Relaxed point defects in TlAl3Cs3RbS8 (C2)

Each is one defect in a periodic cell, named by the atoms that it adds and removes. Nearby atoms may have rearranged, and its site needn't be the most stable one. Unless it was free, the lattice is the bulk crystal's, which may come from another functional.

Be in place of one Al atom (Al8BeCs9Rb3S24Tl3, charge -1), relaxed in r2SCAN:
48
Lattice="0 -12.142 0 -1.0066 -6.071 11.044 -11.4232 -6.071 -0.0413" pbc="T T T"
Tl -7.616 -11.972 -0.028
Cs -7.619 -4.28 -0.028
Tl -0.015 -11.981 0.051
Cs -3.798 -10.353 0.131
S -9.49 -13.34 1.001
S -5.67 -7.27 1.001
S -1.841 -13.373 1.102
S -10.968 -16.904 2.197
S -7.174 -10.821 2.176
S -3.324 -4.771 2.154
Al -8.901 -12.149 2.843
Al -5.066 -6.066 2.825
Cs -5.033 -13.812 2.905
Cs -1.337 -7.797 2.921
Al -1.296 -12.148 2.977
Cs -9.032 -7.772 2.953
S -6.777 -16.985 3.643
S -10.626 -10.941 3.649
S -2.965 -10.923 3.765
S -8.344 -13.331 4.676
S -4.502 -7.231 4.672
S -0.761 -13.283 4.803
Rb -5.922 -10.385 5.39
Al -6.21 -18.145 5.488
Al -10.025 -12.073 5.503
Be -2.408 -12.08 5.516
Rb -2.41 -4.113 5.513
Rb -10.32 -16.457 5.597
S -4.054 -13.284 6.228
S -7.885 -19.413 6.312
S -11.729 -13.31 6.315
S -5.612 -17.015 7.345
S -1.846 -10.928 7.269
S -9.459 -10.919 7.352
Cs -7.204 -13.85 8.032
Cs -11.206 -19.89 8.08
Al -7.335 -18.229 8.146
Al -3.519 -12.149 8.054
Cs -3.477 -7.803 8.102
Al -11.17 -12.145 8.165
S -9.065 -16.903 8.808
S -5.271 -10.836 8.791
S -1.491 -16.923 8.874
S -2.978 -13.375 9.931
S -6.748 -19.413 9.992
S -10.57 -13.347 9.99
Cs -1.02 -10.353 10.892
Tl -4.802 -11.978 10.981

Be in place of one Al atom (Al8BeCs9Rb3S24Tl3, charge +1), loosely relaxed in r2SCAN:
48
Lattice="0 -12.142 0 -1.0066 -6.071 11.044 -11.4232 -6.071 -0.0413" pbc="T T T"
Tl -7.534 -12.042 0.063
Tl -11.432 -17.553 0.167
S -5.6 -7.281 0.9
S -9.41 -13.397 1.12
S -2.234 -12.643 1.747
S -3.31 -4.762 2.064
S -7.082 -10.921 2.28
S -10.663 -16.877 2.363
Cs -8.783 -7.856 2.759
Al -5.034 -6.106 2.762
Cs -5.278 -13.956 2.89
Cs -1.254 -7.781 2.855
Al -8.863 -12.178 2.961
Be -0.674 -12.059 3.148
S -2.724 -11.198 3.204
S -6.766 -17.06 3.58
S -10.567 -10.924 3.754
S -4.514 -7.316 4.601
S -11.839 -19.36 4.683
S -8.372 -13.341 4.838
Al -2.265 -12.261 5.334
Al -6.212 -6.056 5.441
Rb -2.376 -4.294 5.413
Al -10.088 -12.098 5.626
Rb -6.458 -10.321 5.576
Rb -9.942 -16.381 5.657
S -4.021 -13.402 6.108
S -7.903 -19.425 6.31
S -11.843 -13.307 6.389
S -1.935 -10.82 7.008
S -5.669 -16.993 7.272
S -9.574 -11 7.541
Al -3.547 -12.118 7.932
Cs -11.092 -19.909 8.115
Al -7.339 -18.244 8.146
Cs -3.582 -7.804 8.079
Cs -7.415 -13.853 8.201
Al -11.357 -12.182 8.28
S -5.312 -10.89 8.657
S -9.064 -16.953 8.916
S -1.66 -16.859 8.96
S -2.88 -13.256 9.788
S -6.696 -19.435 9.985
S -10.987 -13.348 10.186
Cs -4.93 -16.27 10.773
Tl -4.762 -11.953 10.887
Cs -12.351 -16.556 10.99
Cs -8.545 -10.357 11.006

Be in place of one Al atom (Al8BeCs9Rb3S24Tl3, atomic moments summing to 0.6 μB), relaxed in r2SCAN:
48
Lattice="0 -12.142 0 -1.0066 -6.071 11.044 -11.4232 -6.071 -0.0413" pbc="T T T"
Tl -7.414 -12.059 0.046
Cs -7.832 -4.372 0.045
Tl -0.343 -12.058 0.098
S -5.624 -7.297 0.894
S -9.335 -13.386 1.071
S -3.38 -4.75 2.149
S -10.835 -16.947 2.184
S -2.679 -12.233 2.174
S -7.055 -10.867 2.239
Cs -8.933 -7.817 2.727
Cs -1.185 -7.768 2.714
Al -5.084 -6.144 2.766
Al -8.819 -12.149 2.896
Cs -5.387 -14.05 3.059
Be -0.861 -11.923 3.167
S -6.866 -17.154 3.57
S -10.553 -10.928 3.66
S -2.852 -10.825 3.746
S -4.517 -7.327 4.596
S -0.468 -13.199 4.723
S -8.316 -13.312 4.773
Al -6.234 -6.114 5.425
Rb -2.27 -4.26 5.412
Rb -9.908 -16.413 5.494
Al -2.242 -12.171 5.528
Al -10.05 -12.087 5.536
Rb -6.319 -10.375 5.543
S -3.945 -13.412 6.295
S -11.763 -13.333 6.275
S -7.877 -7.373 6.315
S -5.684 -17.007 7.214
S -1.809 -10.865 7.296
S -9.508 -10.957 7.403
Cs -3.501 -7.769 7.97
Cs -11.091 -19.969 8.106
Al -7.308 -18.294 8.122
Al -3.493 -12.139 8.106
Al -11.277 -12.167 8.172
Cs -7.481 -13.839 8.255
S -5.274 -10.869 8.709
S -1.561 -16.879 8.786
S -9.025 -17.014 8.879
S -6.604 -19.457 9.953
S -10.723 -13.401 9.967
S -2.865 -13.235 9.983
Cs -4.789 -16.206 10.584
Cs -12.142 -16.543 10.767
Tl -4.803 -11.887 10.956
